Relaxed point defects in Ca5Ag3Pd24 (Cmm2)

Each is one defect in a periodic cell, named by the atoms that it adds and removes. Nearby atoms may have rearranged, and its site needn't be the most stable one. Unless it was free, the lattice is the bulk crystal's, which may come from another functional.

One interstitial B atom (Ag3BCa5Pd24, net moment 0.9 μB), relaxed in r2SCAN with the lattice free:
33
Lattice="5.7329 4.0313 0 -5.7328 4.0312 0 0.0001 8.0624 11.5563" pbc="T T T"
Pd -1.42 2.01 1.444
Pd 1.402 2.008 1.375
Pd -1.402 6.055 1.375
Pd 1.42 6.053 1.444
Ca 0 4.031 2.918
B -2.866 6.047 2.902
Ca 0 8.063 2.905
Pd 2.863 4.117 2.972
Pd 2.87 7.977 2.972
Pd 1.452 6.065 4.426
Pd -1.452 10.06 4.426
Pd -1.44 6.063 4.451
Pd 1.44 10.062 4.451
Ag 2.905 8.045 5.828
Ag -2.905 8.08 5.828
Pd 0 8.063 5.838
Pd 0 12.094 5.81
Pd -1.462 6.079 7.225
Pd 1.443 6.079 7.212
Pd -1.443 10.047 7.212
Pd 1.462 10.046 7.225
Pd -2.84 8.072 8.601
Ag 0 8.063 8.624
Pd 2.84 8.053 8.601
Ca 0 12.094 8.652
Pd -1.398 10.035 10.043
Pd -4.335 10.121 10.043
Pd 1.427 10.032 10.051
Pd 4.307 10.124 10.051
Pd 0 8.063 11.476
Ca -2.853 12.056 11.513
Pd 0 12.094 11.524
Ca 2.853 12.132 11.513
